Relaxed structures from a DFT study of these cases:
- tetrakis(ethylmethylamido)hafnium adsorbed on a full inhibitor layer of butylphosphonic acid (bound by BuPO3H2 → PC4H10O3* + ½ H2; 5.4 per nm²) on bare Cu(111)
- the reaction Hf(NEtMe)4 → Hf(NEtMe)3* + NEtMe* (Hf(NEtMe)4 = tetrakis(ethylmethylamido)hafnium) at a full inhibitor layer of butylphosphonic acid (bound by BuPO3H2 → PC4H10O3* + ½ H2; 5.4 per nm²) on bare Cu(111)
- the reaction Hf(NEtMe)4 → C12H31HfN4* + H* (by C-H scission; Hf(NEtMe)4 = tetrakis(ethylmethylamido)hafnium) at a full inhibitor layer of butylphosphonic acid (bound by BuPO3H2 → PC4H10O3* + ½ H2; 5.4 per nm²) on bare Cu(111)
- tetrakis(ethylmethylamido)hafnium adsorbed on a full inhibitor layer of butylphosphonic acid (bound by BuPO3H2 → PC4H10O3* + ½ H2; 5.4 per nm²), less one molecule per cell, on bare Cu(111)
- the reaction [C4H9O3P]H* + Hf(NEtMe)4 → [C4H9O3P]Hf(NEtMe)3* + HNEtMe (Hf(NEtMe)4 = tetrakis(ethylmethylamido)hafnium) at a full inhibitor layer of butylphosphonic acid (bound by BuPO3H2 → PC4H10O3* + ½ H2; 5.4 per nm²), less one molecule per cell, on bare Cu(111)
- the reaction Hf(NEtMe)4 → Hf(NEtMe)3* + NEtMe* (Hf(NEtMe)4 = tetrakis(ethylmethylamido)hafnium) at a full inhibitor layer of butylphosphonic acid (bound by BuPO3H2 → PC4H10O3* + ½ H2; 5.4 per nm²), less one molecule per cell, on bare Cu(111)

They can include metastable forms and reference structures, such as a clean host or a free molecule. Learned potentials proposed many of the starting structures, and made any amorphous part.

A slab (C40Cu108H102HfN4O21P7), relaxed in r2SCAN+rVV10 with the first 54 atoms held:
283
Lattice="13.0813 0 0 -6.5407 11.3288 0 0 0 35" pbc="T T F"
Cu 2.907 0 6
Cu 7.267 0 6
Cu 11.628 0 6
Cu 0.727 1.259 6
Cu 5.087 1.259 6
Cu 9.448 1.259 6
Cu -1.454 2.518 6
Cu 2.907 2.518 6
Cu 7.267 2.518 6
Cu 0.727 3.776 6
Cu 5.087 3.776 6
Cu 9.448 3.776 6
Cu -1.454 5.035 6
Cu 2.907 5.035 6
Cu 7.267 5.035 6
Cu -3.634 6.294 6
Cu 0.727 6.294 6
Cu 5.087 6.294 6
Cu -1.454 7.553 6
Cu 2.907 7.553 6
Cu 7.267 7.553 6
Cu -3.634 8.811 6
Cu 0.727 8.811 6
Cu 5.087 8.811 6
Cu -5.814 10.07 6
Cu -1.453 10.07 6
Cu 2.907 10.07 6
Cu 1.454 0 8.055
Cu 5.814 0 8.055
Cu 10.174 0 8.055
Cu -0.727 1.259 8.055
Cu 3.634 1.259 8.055
Cu 7.994 1.259 8.055
Cu 1.454 2.518 8.055
Cu 5.814 2.518 8.055
Cu 10.174 2.518 8.055
Cu -0.727 3.776 8.055
Cu 3.634 3.776 8.055
Cu 7.994 3.776 8.055
Cu -2.907 5.035 8.055
Cu 1.454 5.035 8.055
Cu 5.814 5.035 8.055
Cu -0.727 6.294 8.055
Cu 3.634 6.294 8.055
Cu 7.994 6.294 8.055
Cu -2.907 7.553 8.055
Cu 1.454 7.553 8.055
Cu 5.814 7.553 8.055
Cu -5.087 8.811 8.055
Cu -0.727 8.811 8.055
Cu 3.634 8.811 8.055
Cu -2.907 10.07 8.055
Cu 1.454 10.07 8.055
Cu 5.814 10.07 8.055
Cu 4.345 0.003 10.087
Cu 2.181 1.244 10.142
Cu 6.536 1.236 10.096
Cu 10.903 1.23 10.094
Cu 0.002 2.516 10.095
Cu 4.337 2.511 10.082
Cu 8.729 2.485 10.122
Cu 2.159 3.754 10.142
Cu 6.543 3.764 10.094
Cu 10.891 3.759 10.105
Cu 0.009 5.031 10.116
Cu 4.348 5.027 10.113
Cu 8.719 4.99 10.095
Cu -2.19 6.284 10.119
Cu 2.156 6.291 10.106
Cu 6.522 6.261 10.1
Cu -0.03 7.533 10.108
Cu 4.371 7.527 10.125
Cu 8.706 7.519 10.067
Cu -2.187 8.797 10.078
Cu 2.19 8.81 10.1
Cu 6.512 8.814 10.133
Cu -4.38 10.055 10.11
Cu -0.018 10.067 10.094
Cu 4.359 10.057 10.142
Cu 2.16 11.306 10.105
Cu 6.544 11.306 10.103
Cu 5.063 1.247 12.076
Cu 9.454 1.207 12.123
Cu 0.763 1.259 12.098
Cu 7.295 2.493 12.095
Cu 11.623 2.503 12.084
Cu 5.079 3.776 12.073
Cu -1.47 5.017 12.103
Cu 2.89 5.043 12.113
Cu 7.27 4.995 12.127
Cu 9.437 6.246 12.087
Cu 7.241 7.535 12.057
Cu 2.889 7.55 12.106
Cu -3.673 8.741 12.051
Cu 0.719 8.822 12.067
Cu -1.466 10.069 12.068
Cu 5.122 11.302 12.126
Cu 2.893 2.519 12.209
Cu 9.479 3.676 12.192
Cu 0.698 3.78 12.185
Cu 5.084 6.239 12.201
Cu 0.719 6.356 12.169
Cu -1.477 7.554 12.178
Cu 5.066 8.781 12.211
Cu 2.887 10.036 12.16
Cu 7.29 10.005 12.214
Cu -3.641 11.295 12.154
Cu 0.677 11.304 12.166
O 5.629 2.435 13.717
O -0.424 0.996 13.768
O 8.314 5.841 13.804
O 9.659 0.004 13.865
O -2.525 10.469 13.881
O 0.077 4.029 14.093
O 0.523 6.57 14.146
O -2.357 7.943 14.056
O 4.429 8.561 14.145
O 5.249 6.152 14.248
O 0.618 11.222 14.236
O 9.341 3.564 14.285
O -5.774 10.161 14.296
O 3.21 2.53 14.428
H -2.504 6.575 14.748
H 2.546 4.008 14.767
P 9.078 4.974 14.813
P 0.719 5.217 14.801
P -2.23 9.281 14.799
P 8.525 0.113 14.891
P 0.275 0.17 14.857
P 4.673 2.646 14.899
O 2.295 4.964 14.861
H -0.231 10.135 14.9
H 2.087 1.506 14.993
H 5.028 4.871 14.971
P 5.096 7.487 14.989
H 6.821 8.821 14.98
H 8.893 2.291 15.052
O -2.631 5.657 15.154
O -0.792 9.445 15.395
O 1.438 0.973 15.535
O 6.514 7.994 15.469
O 8.599 1.501 15.618
O 4.938 4.033 15.56
H 4.859 0.505 15.841
H -4.285 8.862 15.842
H 1.893 9.27 15.759
H 4.983 10.469 15.803
H 7.235 4.342 16.118
C 5.015 1.513 16.231
H 3.33 6.538 16.188
C -3.328 9.236 16.21
C 2.157 10.236 16.204
C 5.687 11.203 16.207
C 8.164 4.877 16.342
H 11.668 0.8 16.384
H 6.086 1.611 16.442
C 0.194 5.318 16.518
H -0.741 5.88 16.541
C 4.166 7.174 16.493
H 3.213 10.189 16.47
H -3.499 10.27 16.532
H 7.882 5.901 16.612
H -0.779 3.415 16.671
H 3.743 8.126 16.823
H 0.953 5.918 17.034
H -2.649 7.35 17.027
H 9.311 3.221 17.131
H 0.925 3.354 17.072
C 0.018 3.96 17.19
H 0.281 10.701 17.188
H 3.113 1.647 17.25
H 5.465 5.627 17.275
H 6.977 9.829 17.261
C -2.828 8.375 17.37
C 4.177 1.762 17.486
C 8.924 4.185 17.474
C 1.322 10.509 17.458
C 6.35 10.697 17.488
C 4.949 6.521 17.633
H -1.863 8.753 17.727
H 4.314 2.795 17.824
H 9.795 4.787 17.755
H 0.476 0.143 17.88
H 0.989 8.439 17.909
H 8.237 0.084 17.952
H 5.723 7.211 17.989
H 8.295 7.955 18.138
H 4.707 9.493 18.162
H -2.08 11.101 18.245
H 7.115 3.451 18.358
H 3.264 5.445 18.414
C 1.372 9.329 18.423
C -3.836 8.355 18.511
C 4.551 0.803 18.61
C 5.334 10.301 18.553
C 8.033 3.953 18.688
C -0.316 4.086 18.672
H 2.417 9.114 18.677
H 11.679 2.223 18.844
H -1.201 4.723 18.791
C 4.036 6.128 18.791
H -4.043 9.386 18.825
H 4.66 11.144 18.753
H 5.609 0.939 18.864
H 7.72 4.919 19.101
H 0.318 2.089 19.22
H 0.5 4.606 19.188
H 3.505 7.016 19.156
C -0.561 2.733 19.322
H 8.965 2.124 19.369
H -3.179 6.499 19.425
H -0.475 9.755 19.481
H 2.632 0.843 19.618
H 5.279 4.549 19.599
C -3.36 7.542 19.704
H 6.661 8.997 19.663
C 0.58 9.572 19.701
C 8.716 3.115 19.758
C 5.995 9.844 19.846
C 3.691 0.99 19.85
C 4.794 5.469 19.934
H 9.65 3.578 20.089
H -2.422 7.942 20.099
H 0.96 10.445 20.238
H 3.802 2.001 20.25
H 5.575 6.13 20.321
H 6.592 10.648 20.285
H -0.78 2.821 20.39
H 0.636 8.714 20.374
H -4.093 7.546 20.513
H 3.962 0.286 20.64
H 8.08 2.98 20.637
H 5.255 9.534 20.586
H 1.946 3.621 20.661
H 4.131 5.215 20.762
H 10.727 1.077 20.934
H 1.665 5.968 21.088
H -1.994 4.781 21.601
H 9.219 0.542 21.693
C 1.869 3.44 21.745
C 10.288 0.692 21.856
H 1.446 2.439 21.869
H -2.444 6.44 21.997
H 2.898 3.423 22.141
H 4.191 11.045 22.061
H 9.483 5.115 22.248
C 1.602 5.767 22.173
C -2.54 5.398 22.332
N 1.058 4.444 22.403
H -0.199 6.948 22.435
H 2.645 5.802 22.537
H -0.12 0.29 22.595
H 1.308 7.837 22.693
H 9.939 2.575 22.838
C 0.811 6.877 22.843
C 10.515 1.661 23.013
N 11.903 2.034 23.226
C -0.312 0.9 23.488
Hf -0.457 3.894 23.674
N -1.994 5.213 23.662
H 0.662 1.239 23.861
H 10.104 1.205 23.932
H 0.727 6.713 23.922
H 8.49 6.238 24.048
H 12.346 0.234 24.257
H -2.291 7.188 24.299
C -2.495 6.157 24.638
H 2.171 4.828 24.906
C 9.094 6.021 24.93
H 8.859 5.007 25.26
N 0.379 3.925 25.54
H -1.928 6.017 25.564
H 8.794 6.718 25.715
C 1.698 4.463 25.82
H 11.53 1.937 25.89
H 10.794 3.537 26.042
H 2.361 3.701 26.258
C -1.612 2.823 26.525
H 1.651 5.297 26.536
C -0.239 3.431 26.757
H 0.413 2.68 27.233
H 11.016 2.53 27.473
H -0.325 4.255 27.485

A slab (C40Cu108H102HfN4O21P7), relaxed in r2SCAN+rVV10 with the first 54 atoms held:
283
Lattice="13.0813 0 0 -6.5407 11.3288 0 0 0 35" pbc="T T F"
Cu 2.907 0 6
Cu 7.267 0 6
Cu 11.628 0 6
Cu 0.727 1.259 6
Cu 5.087 1.259 6
Cu 9.448 1.259 6
Cu -1.454 2.518 6
Cu 2.907 2.518 6
Cu 7.267 2.518 6
Cu 0.727 3.776 6
Cu 5.087 3.776 6
Cu 9.448 3.776 6
Cu -1.454 5.035 6
Cu 2.907 5.035 6
Cu 7.267 5.035 6
Cu -3.634 6.294 6
Cu 0.727 6.294 6
Cu 5.087 6.294 6
Cu -1.454 7.553 6
Cu 2.907 7.553 6
Cu 7.267 7.553 6
Cu -3.634 8.811 6
Cu 0.727 8.811 6
Cu 5.087 8.811 6
Cu -5.814 10.07 6
Cu -1.453 10.07 6
Cu 2.907 10.07 6
Cu 1.454 0 8.055
Cu 5.814 0 8.055
Cu 10.174 0 8.055
Cu -0.727 1.259 8.055
Cu 3.634 1.259 8.055
Cu 7.994 1.259 8.055
Cu 1.454 2.518 8.055
Cu 5.814 2.518 8.055
Cu 10.174 2.518 8.055
Cu -0.727 3.776 8.055
Cu 3.634 3.776 8.055
Cu 7.994 3.776 8.055
Cu -2.907 5.035 8.055
Cu 1.454 5.035 8.055
Cu 5.814 5.035 8.055
Cu -0.727 6.294 8.055
Cu 3.634 6.294 8.055
Cu 7.994 6.294 8.055
Cu -2.907 7.553 8.055
Cu 1.454 7.553 8.055
Cu 5.814 7.553 8.055
Cu -5.087 8.811 8.055
Cu -0.727 8.811 8.055
Cu 3.634 8.811 8.055
Cu -2.907 10.07 8.055
Cu 1.454 10.07 8.055
Cu 5.814 10.07 8.055
Cu 4.344 0.009 10.084
Cu 6.536 1.238 10.097
Cu 10.908 1.221 10.099
Cu 0.008 2.507 10.105
Cu 4.332 2.512 10.084
Cu 8.73 2.485 10.124
Cu 6.539 3.763 10.091
Cu 10.886 3.756 10.093
Cu 0.012 5.019 10.108
Cu 4.34 5.028 10.123
Cu 8.718 4.99 10.088
Cu -2.188 6.286 10.1
Cu 2.159 6.287 10.103
Cu 6.518 6.263 10.096
Cu -0.025 7.537 10.094
Cu 4.372 7.531 10.122
Cu 8.707 7.522 10.062
Cu -2.183 8.802 10.071
Cu 2.193 8.815 10.096
Cu 6.515 8.813 10.133
Cu -4.378 10.057 10.105
Cu -0.014 10.073 10.094
Cu 2.163 11.309 10.106
Cu 6.542 11.304 10.125
Cu 2.169 1.247 10.153
Cu 2.16 3.758 10.154
Cu 4.365 10.062 10.152
Cu -3.661 8.748 12.043
Cu 9.468 1.216 12.123
Cu 5.069 1.252 12.081
Cu 7.299 2.497 12.095
Cu 11.618 2.504 12.07
Cu 5.075 3.776 12.075
Cu -1.475 5.009 12.072
Cu 2.876 5.047 12.143
Cu 7.264 4.996 12.11
Cu 9.451 6.247 12.064
Cu 0.702 6.341 12.129
Cu 7.244 7.53 12.054
Cu -1.471 7.552 12.145
Cu 2.883 7.555 12.091
Cu 0.724 8.823 12.064
Cu -1.458 10.082 12.059
Cu -3.637 11.298 12.144
Cu 0.743 1.242 12.154
Cu 2.888 2.508 12.212
Cu 9.479 3.686 12.199
Cu 0.676 3.75 12.203
Cu 5.078 6.244 12.198
Cu 5.071 8.782 12.21
Cu 2.891 10.039 12.163
Cu 7.307 9.992 12.216
Cu 0.694 11.313 12.172
Cu 5.138 11.308 12.18
O 5.637 2.485 13.723
O 8.319 5.902 13.747
O 9.722 0.056 13.861
O -0.328 0.838 13.908
O -2.439 10.435 13.899
O -2.309 7.895 14.003
O 0.411 6.486 14.08
O 4.496 8.591 14.149
O 0.203 3.908 14.179
O 0.687 11.311 14.247
O 9.284 3.623 14.294
O 5.201 6.142 14.254
O -5.599 10.02 14.303
O 3.215 2.547 14.432
O 2.395 5.067 14.608
H 2.667 4.111 14.651
P 0.797 5.184 14.749
P -2.069 9.218 14.745
P 9.006 5.032 14.814
H -2.517 6.569 14.767
H -0.079 10.126 14.771
P 0.451 0.005 14.928
P 8.602 0.183 14.899
P 4.675 2.66 14.907
H 6.941 8.724 14.948
H 2.18 1.451 15.003
H 4.996 4.884 14.998
P 5.125 7.489 14.984
H 8.939 2.367 15.08
O -2.723 5.702 15.247
O -0.566 9.322 15.167
O 6.573 7.915 15.438
O 1.636 0.821 15.556
O 8.693 1.556 15.646
O 4.902 4.044 15.589
H 2.11 9.322 15.745
H 4.898 0.506 15.797
H 7.089 4.378 15.996
H -3.96 8.666 16.014
H 5.243 10.252 16.032
C 5.057 1.505 16.21
H 3.276 6.746 16.242
C 2.247 10.305 16.208
C 7.956 4.992 16.253
C -2.997 9.117 16.271
H 6.134 1.608 16.386
H 7.592 6.017 16.372
C 6.012 10.946 16.382
C 0.47 5.365 16.507
C 4.195 7.277 16.512
H 3.285 10.367 16.545
H -0.597 5.164 16.647
H -3.208 10.131 16.625
H 12.048 0.536 16.697
H 0.622 6.428 16.728
H 3.901 8.283 16.823
H -2.007 7.308 16.933
H 7.418 9.492 17.137
H 0.264 10.483 17.051
H 1.184 3.441 17.2
H 2.39 4.705 17.244
H 3.199 1.543 17.315
C -2.274 8.289 17.337
H 9.032 3.499 17.375
C 1.328 4.504 17.43
H 5.102 5.529 17.4
C 1.3 10.498 17.394
C 4.265 1.706 17.505
H -0.858 2.987 17.489
C 8.617 4.496 17.532
C 6.833 10.329 17.524
H -1.332 8.777 17.602
H 10.667 2.202 17.658
C 4.927 6.576 17.657
H 8.013 0.155 17.834
H 9.455 5.154 17.78
H 5.911 7.037 17.787
H 4.37 2.741 17.85
H -5.529 11.068 17.895
H 1.269 8.44 18.01
C 11.425 2.771 18.2
H -1.795 11.058 18.186
H -4.072 7.612 18.273
H 5.175 9.19 18.265
H -2.107 3.712 18.517
H 6.881 3.679 18.492
C 1.495 9.418 18.452
C 4.746 0.748 18.589
C -3.139 8.105 18.572
C 7.629 4.459 18.69
H 7.078 5.402 18.71
H 2.552 9.384 18.739
C 5.971 9.818 18.675
H 10.22 0.171 18.835
H 5.791 0.973 18.829
H 3.145 6.255 18.801
C 1.008 4.764 18.898
H -0.532 1.148 19.017
C 4.148 6.655 18.967
H -3.428 9.088 18.961
H -0.058 4.593 19.069
H 1.17 5.826 19.12
H 9.076 1.443 19.236
H 4.005 7.705 19.244
H 5.471 10.652 19.169
H -2.214 6.288 19.31
H 7.162 8.111 19.3
C -1.131 1.992 19.394
H -0.423 9.625 19.447
H 2.857 0.547 19.626
H 1.679 2.838 19.628
C 9.854 0.79 19.664
H 2.905 4.093 19.695
C -2.461 7.293 19.664
C 6.755 9.034 19.716
C 0.64 9.636 19.693
C 1.84 3.899 19.832
C 3.9 0.788 19.852
H 4.975 4.865 19.883
H -0.43 2.61 19.96
C 8.281 4.239 20.046
H -1.531 7.761 19.993
H 8.94 3.368 20.053
C 4.809 5.918 20.124
H -5.485 9.619 20.098
H 0.851 10.604 20.154
N 10.922 1.518 20.313
H 3.914 1.779 20.313
H 8.893 5.101 20.324
H 9.366 0.116 20.373
H 5.782 6.35 20.369
H 0.819 8.861 20.442
H -3.109 7.191 20.537
H 4.255 0.067 20.593
H 6.124 8.767 20.567
H 7.533 4.102 20.83
H 1.598 4.078 20.882
H 4.19 5.961 21.023
H -0.936 4.236 21.368
H 1.365 0.423 21.457
H 6.282 11.054 21.528
H 8.298 1.707 21.633
H -2.202 5.417 21.665
C 0.517 0.215 22.128
C -1.522 4.716 22.161
Hf 11.116 1.793 22.344
H 6.846 1.444 22.583
N -0.006 1.434 22.716
C 7.931 1.55 22.652
H 1.869 2.37 22.747
H 1.698 10.748 22.75
H -0.816 5.307 22.767
H -5.684 10.81 22.872
N 10.872 3.719 22.961
H 8.339 4.801 23.108
H 8.142 2.452 23.231
C 8.555 0.324 23.298
N 10.003 0.399 23.344
H 9.455 6.156 23.287
C 0.996 2.223 23.407
H 0.576 3.214 23.604
H 3.744 9.641 23.599
C 9.07 5.26 23.777
C 10.191 4.277 24.113
C 4.021 10.599 24.066
H 5.11 10.659 24.093
H 8.153 0.211 24.318
H 1.929 0.634 24.569
C 1.466 1.61 24.724
H 9.782 3.449 24.702
H 8.556 5.577 24.687
H -2.16 4.788 24.765
H 3.662 10.568 25.105
H 2.205 2.253 25.208
H 0.621 1.482 25.404

A slab (C28Cu108H70O21P7), relaxed in r2SCAN+rVV10 with the first 54 atoms held:
234
Lattice="13.0813 0 0 -6.5407 11.3288 0 0 0 27.5" pbc="T T F"
Cu 2.907 0 6
Cu 7.267 0 6
Cu 11.628 0 6
Cu 0.727 1.259 6
Cu 5.087 1.259 6
Cu 9.448 1.259 6
Cu -1.454 2.518 6
Cu 2.907 2.518 6
Cu 7.267 2.518 6
Cu 0.727 3.776 6
Cu 5.087 3.776 6
Cu 9.448 3.776 6
Cu -1.454 5.035 6
Cu 2.907 5.035 6
Cu 7.267 5.035 6
Cu -3.634 6.294 6
Cu 0.727 6.294 6
Cu 5.087 6.294 6
Cu -1.454 7.553 6
Cu 2.907 7.553 6
Cu 7.267 7.553 6
Cu -3.634 8.811 6
Cu 0.727 8.811 6
Cu 5.087 8.811 6
Cu -5.814 10.07 6
Cu -1.453 10.07 6
Cu 2.907 10.07 6
Cu 1.454 0 8.055
Cu 5.814 0 8.055
Cu 10.174 0 8.055
Cu -0.727 1.259 8.055
Cu 3.634 1.259 8.055
Cu 7.994 1.259 8.055
Cu 1.454 2.518 8.055
Cu 5.814 2.518 8.055
Cu 10.174 2.518 8.055
Cu -0.727 3.776 8.055
Cu 3.634 3.776 8.055
Cu 7.994 3.776 8.055
Cu -2.907 5.035 8.055
Cu 1.454 5.035 8.055
Cu 5.814 5.035 8.055
Cu -0.727 6.294 8.055
Cu 3.634 6.294 8.055
Cu 7.994 6.294 8.055
Cu -2.907 7.553 8.055
Cu 1.454 7.553 8.055
Cu 5.814 7.553 8.055
Cu -5.087 8.811 8.055
Cu -0.727 8.811 8.055
Cu 3.634 8.811 8.055
Cu -2.907 10.07 8.055
Cu 1.454 10.07 8.055
Cu 5.814 10.07 8.055
Cu 4.358 -0.001 10.133
Cu 2.198 1.244 10.123
Cu 10.899 1.248 10.064
Cu 6.527 1.269 10.145
Cu -0.007 2.507 10.081
Cu 4.345 2.49 10.101
Cu 8.712 2.512 10.144
Cu 6.57 3.744 10.139
Cu 2.161 3.752 10.109
Cu 10.895 3.762 10.128
Cu 0.002 5.011 10.115
Cu 4.35 5.021 10.088
Cu 8.716 5.009 10.092
Cu -2.191 6.284 10.105
Cu 2.156 6.287 10.115
Cu 6.523 6.263 10.114
Cu -0.021 7.525 10.094
Cu 4.361 7.513 10.118
Cu 8.7 7.549 10.076
Cu -2.198 8.803 10.069
Cu 2.192 8.804 10.102
Cu 6.515 8.808 10.14
Cu 4.339 10.047 10.112
Cu -4.379 10.062 10.139
Cu -0.013 10.055 10.075
Cu 2.168 11.312 10.064
Cu 6.542 11.294 10.078
Cu 0.744 1.231 12.037
Cu 9.458 1.231 12.04
Cu 5.111 3.753 12.041
Cu 5.078 11.267 12.039
Cu 11.632 2.486 12.112
Cu 2.876 5.045 12.084
Cu -1.456 5.054 12.128
Cu -3.634 6.295 12.054
Cu -1.448 7.548 12.119
Cu 2.856 7.528 12.145
Cu 7.238 7.544 12.091
Cu -3.65 8.77 12.101
Cu 0.72 8.779 12.081
Cu 5.045 8.764 12.15
Cu -1.416 10.034 12.083
Cu 0.684 11.276 12.074
Cu 2.896 0.003 12.166
Cu 5.086 1.265 12.223
Cu 2.889 2.55 12.173
Cu 0.69 3.738 12.164
Cu 9.5 3.742 12.193
Cu 7.267 4.975 12.15
Cu 5.077 6.214 12.195
Cu 0.708 6.295 12.191
Cu 2.836 10.035 12.163
Cu 7.253 10.021 12.236
Cu 7.292 2.474 12.321
O 9.285 0.084 13.729
O 8.248 6.016 13.744
O 12.012 0.877 13.752
O -2.311 8.79 13.784
O 4.201 8.543 13.991
O 3.138 3.332 14.116
O -3.556 10.978 14.077
O 4.975 1.596 14.239
O 0.242 3.47 14.181
O 9.809 4.096 14.245
O -0.496 5.904 14.219
O 7.608 1.893 14.265
O 4.925 6.12 14.26
O 6.913 10.19 14.296
P -2.688 9.938 14.742
P 12.853 0.165 14.812
P 8.685 0.991 14.824
H 0.715 2.095 14.85
P 9.116 5.336 14.816
H 5.208 0.239 14.903
H 2.331 4.532 14.855
H 5.131 4.752 14.928
H -2.005 6.296 14.871
P 4.835 7.503 14.911
H 6.553 8.851 14.935
P 4.259 2.718 14.967
H 9.886 2.758 15.013
P 0.21 4.778 14.97
O 0.879 1.188 15.258
O 1.704 5.179 15.303
O 6.276 7.963 15.345
O -1.364 10.619 15.266
O 5.257 3.855 15.385
O -2.878 6.336 15.353
O 9.811 1.873 15.489
H 7.337 4.278 15.893
H -4.207 8.531 15.871
H 0.653 10.834 15.909
H 2.319 10.334 16.029
H 4.576 10.444 15.997
H 2.884 7.019 16.122
C 1.655 11.199 16.14
H 2.895 1.299 16.221
C 8.092 4.994 16.231
C -3.508 9.304 16.203
H -1.581 4.085 16.3
C 5.374 11.132 16.296
H 7.565 5.932 16.443
C 3.869 7.393 16.416
C 3.558 2.12 16.502
C -0.61 4.522 16.549
H 11.435 0.739 16.59
H -4.109 10.136 16.587
H 3.737 8.416 16.783
H 2.912 2.929 16.864
H -1.892 8.032 16.861
H -0.815 5.507 16.982
H 0.469 2.716 17.065
H 4.699 5.515 17.095
H 9.265 3.498 17.249
H 6.625 9.592 17.168
H 5.168 0.888 17.259
C -2.578 8.769 17.289
C 6.197 10.558 17.45
C 0.128 3.636 17.55
C 8.817 4.472 17.47
C 4.481 6.508 17.501
C 8.281 0.403 17.568
C 4.522 1.7 17.607
H 7.61 1.261 17.701
H 9.637 5.144 17.743
H -1.958 9.587 17.673
H -6.042 11.226 17.668
H 9.293 0.774 17.76
H 5.442 6.929 17.822
H 5.177 2.538 17.87
H 1.026 4.154 17.904
H -4.037 7.377 18.018
H 11.464 2.694 18.37
H 7.02 3.697 18.354
H 2.587 5.987 18.357
C -3.36 8.134 18.431
H 2.002 9.753 18.353
H 0.358 10.337 18.445
H 4.481 9.764 18.475
H 3.108 0.397 18.572
C 1.402 10.643 18.58
C -0.757 3.268 18.736
C 7.867 4.326 18.653
C 3.558 6.358 18.705
C 5.354 10.385 18.709
C 3.748 1.247 18.843
H 7.442 5.307 18.899
H -3.999 8.895 18.896
H 11.498 0.032 19.013
H -1.846 6.709 19.038
H 3.067 2.051 19.148
H 3.369 7.344 19.147
H -1.174 4.179 19.181
H 4.296 4.42 19.334
H 0.421 1.562 19.366
C -2.456 7.503 19.479
H 8.978 2.75 19.641
H 6.51 8.772 19.576
H 5.296 0.025 19.742
C -0.01 2.47 19.794
C 4.126 5.415 19.756
C 8.553 3.73 19.875
H -1.772 8.243 19.905
C 6.135 9.761 19.855
C 4.65 0.864 20.007
C 1.652 11.069 20.019
H 5.087 5.778 20.131
H 6.998 10.377 20.122
H 0.812 3.054 20.217
H 9.37 4.371 20.215
H 2.71 11.3 20.174
H 7.622 0.635 20.273
H 5.294 1.701 20.291
H -3.029 7.067 20.299
H -0.666 2.174 20.616
H 3.454 5.308 20.61
H 7.857 3.603 20.707
H 5.518 9.646 20.748
H 1.376 10.284 20.726
H 4.072 0.575 20.887
